Relaxed point defects in FeAsS (P21/c)

Each is one defect in a periodic cell, named by the atoms that it adds and removes. Nearby atoms may have rearranged, and its site needn't be the most stable one. Unless it was free, the lattice is the bulk crystal's, which may come from another functional.

One As vacancy (As23Fe24S24, net moment 1 μB), relaxed in r2SCAN+rVV10:
71
Lattice="1.4469 0 10.5815 9.2443 -5.6272 5.291 9.2443 5.6272 5.291" pbc="T T T"
Fe 0.773 0.074 1.08
As 2.892 0.746 1.958
Fe 5.402 -2.866 3.721
Fe 5.422 2.761 3.734
Fe 2.79 -0.049 4.205
S 4.815 0.735 4.347
As 7.527 -3.543 4.609
As 7.513 2.087 4.606
As 5.287 -2.082 5.963
S 2.32 -0.732 6.226
S 7.963 -0.715 6.228
Fe 4.34 0.046 6.361
Fe 9.954 0.14 6.362
Fe 7.409 -2.766 6.858
Fe 7.41 2.867 6.856
S 9.399 -3.562 7.011
S 9.424 2.098 7.009
As 12.114 0.727 7.245
As 6.436 0.747 7.262
As 4.24 -0.737 8.613
As 9.922 -0.723 8.601
As 9.92 4.896 8.623
S 12.6 -2.088 8.829
S 6.951 -2.073 8.878
S 12.627 3.548 8.875
S 6.945 3.553 8.876
Fe 8.975 -2.859 9.001
Fe 8.966 2.767 9.017
Fe 6.353 -0.045 9.503
Fe 12.024 -0.043 9.501
S 2.693 0.729 9.62
S 8.375 0.729 9.644
S 14.048 0.733 9.644
As 11.087 -3.543 9.893
As 5.396 2.079 9.905
As 11.08 2.079 9.904
As 8.863 -2.079 11.279
As 14.534 -2.076 11.254
As 8.861 3.551 11.268
S 5.885 -0.733 11.524
S 11.565 -0.742 11.522
S 17.238 -0.733 11.511
Fe 7.912 0.042 11.66
Fe 13.582 0.05 11.668
Fe 10.972 -2.768 12.14
Fe 10.976 2.865 12.151
S 7.308 -3.552 12.286
S 12.993 -3.553 12.267
S 7.334 2.074 12.293
S 12.99 2.079 12.284
As 10.012 -4.886 12.54
As 15.688 0.734 12.544
As 10.025 0.731 12.552
As 7.815 -0.742 13.91
As 13.49 -0.746 13.935
S 10.568 -2.089 14.24
S 10.51 3.553 14.165
Fe 12.58 -2.896 14.268
Fe 12.533 2.772 14.303
Fe 9.919 -0.034 14.814
Fe 15.6 -0.038 14.789
S 17.617 0.736 14.944
S 11.928 0.753 14.931
As 14.646 2.083 15.188
As 12.435 3.548 16.553
S 15.093 -0.747 16.783
Fe 17.133 0.049 16.952
Fe 14.592 -2.791 17.413
Fe 14.534 2.86 17.439
As 17.04 -0.737 19.199
Fe 19.16 -0.045 20.082
